Relaxed structures: Pt(001) on ZrO2(210) (polar orthorhombic hafnia structure)

The metal film is strained to fit the substrate, and the learned potential PET-MAD placed it. DFT then relaxed the substrate's upper half and the film's two nearest planes, with the rest of the film rigid.

The strained film alone (32 Pt atoms), relaxed in r2SCAN+rVV10:
32
Lattice="0 5.0843 0 -11.4129 0 0 0 0 28.0153" pbc="T T F"
Pt -8.725 3.549 16.088
Pt -0.207 3.523 16.088
Pt -5.888 3.602 16.082
Pt -3.039 3.57 16.089
Pt -7.325 0.985 16.342
Pt -4.462 0.95 16.347
Pt -1.618 1.037 16.343
Pt -10.17 1.096 16.355
Pt -8.678 2.29 18.431
Pt -5.87 2.283 18.36
Pt -3.112 2.286 18.402
Pt -0.231 2.294 18.447
Pt -8.81 4.832 18.398
Pt -2.964 4.829 18.429
Pt -0.149 4.838 18.368
Pt -5.928 4.827 18.453
Pt -10.177 1.018 20.45
Pt -7.323 1.018 20.45
Pt -4.47 1.018 20.45
Pt -1.617 1.018 20.45
Pt -10.177 3.56 20.45
Pt -7.323 3.56 20.45
Pt -4.47 3.56 20.45
Pt -1.617 3.56 20.45
Pt -8.75 2.289 22.413
Pt -5.897 2.289 22.413
Pt -3.043 2.289 22.413
Pt -0.19 2.289 22.413
Pt -8.75 4.831 22.413
Pt -5.897 4.831 22.413
Pt -3.043 4.831 22.413
Pt -0.19 4.831 22.413

The substrate's slab alone (32 O and 16 Zr atoms), relaxed in r2SCAN+rVV10:
48
Lattice="0 5.0843 0 -11.4129 0 0 0 0 28.0153" pbc="T T F"
O -1.14 0.905 5.537
O -6.975 1.186 5.5
Zr -5.427 0.148 6.143
O -3.834 1.357 6.306
Zr -11.19 2.089 6.309
O -9.582 0.937 6.485
O -3.708 3.948 6.546
O -9.53 3.463 6.622
Zr -7.883 2.297 6.917
O -6.193 3.498 6.89
Zr -2.205 0.109 7.046
O -0.918 3.475 7.254
O -5.745 0.954 7.963
O -0.275 0.999 8.043
Zr -4.341 2.63 7.973
Zr -9.827 4.919 8.22
O -8.247 1.211 8.626
O -2.832 1.285 8.72
O -8.144 3.771 8.846
O -2.765 3.809 9.026
Zr -1.084 2.549 9.271
O -10.61 3.28 9.332
Zr -6.64 0.007 9.559
O -5.507 3.253 9.575
O -10.098 0.754 10.287
Zr -8.906 2.48 10.34
Zr -2.984 0.078 10.595
O -4.902 0.753 10.562
O -1.333 1.314 10.899
O -7.379 1.206 11.067
O -1.276 3.873 11.183
O -7.277 3.732 11.284
Zr -5.676 2.395 11.679
O -3.824 3.588 11.843
O -9.779 3.515 11.924
Zr -11.181 0.106 11.955
O -3.202 0.995 12.627
Zr -1.909 2.693 12.857
O -9.332 0.975 12.969
Zr -7.628 4.842 12.971
O -5.994 0.941 13.276
O -0.407 1.435 13.368
O -5.928 3.501 13.414
O -0.264 3.927 13.601
Zr -4.329 4.671 13.564
Zr -10.089 2.708 13.743
O -2.96 3.502 14.357
O -8.55 3.749 14.394

The strained film alone (32 Pt atoms), relaxed in r2SCAN+rVV10:
32
Lattice="0 5.0843 0 -11.4129 0 0 0 0 28.0153" pbc="T T F"
Pt -9.248 1.492 16.491
Pt -6.395 1.492 16.491
Pt -3.541 1.492 16.491
Pt -0.688 1.492 16.491
Pt -9.248 4.034 16.491
Pt -6.395 4.034 16.491
Pt -3.541 4.034 16.491
Pt -0.688 4.034 16.491
Pt -10.674 0.22 18.486
Pt -7.82 0.22 18.486
Pt -4.967 0.22 18.486
Pt -2.114 0.22 18.486
Pt -10.674 2.762 18.486
Pt -7.82 2.762 18.486
Pt -4.967 2.762 18.486
Pt -2.114 2.762 18.486
Pt -9.245 1.493 20.513
Pt -6.392 1.493 20.513
Pt -3.539 1.493 20.513
Pt -0.686 1.493 20.513
Pt -9.245 4.035 20.513
Pt -6.392 4.035 20.513
Pt -3.539 4.035 20.513
Pt -0.686 4.035 20.513
Pt -10.672 0.222 22.476
Pt -7.819 0.222 22.476
Pt -4.965 0.222 22.476
Pt -2.112 0.222 22.476
Pt -10.672 2.764 22.476
Pt -7.819 2.764 22.476
Pt -4.965 2.764 22.476
Pt -2.112 2.764 22.476
